Relaxed structures from a DFT study of gaseous W(NH3); name: amminetungsten

They can include metastable forms and fragments. An ion may have rearranged or come apart. Learned potentials proposed many of the starting structures.

The neutral form of W(NH3) (3 H, 1 N and 1 W atoms, quintet), relaxed in ωB97X-D3(BJ):
5
pbc="F F F"
W -0.451 0.62 -1.818
N 0.051 -0.07 0.206
H 1.057 -0.027 0.362
H -0.405 0.511 0.908
H -0.252 -1.033 0.343

The cation of W(NH3) (3 H, 1 N and 1 W atoms, charge +1, sextet), relaxed in ωB97X-D3(BJ):
5
pbc="F F F"
W -0.441 0.59 -1.827
N 0.045 -0.06 0.186
H 1.049 -0.036 0.371
H -0.393 0.524 0.9
H -0.259 -1.017 0.37

The anion of W(NH3) (3 H, 1 N and 1 W atoms, charge -1, sextet), relaxed in ωB97X-D3(BJ):
5
pbc="F F F"
W 1.58 2.129 -0.336
N -0.574 -0.803 0.129
H -1.02 -0.072 -0.422
H -0.3 -0.314 0.979
H 0.314 -0.94 -0.35
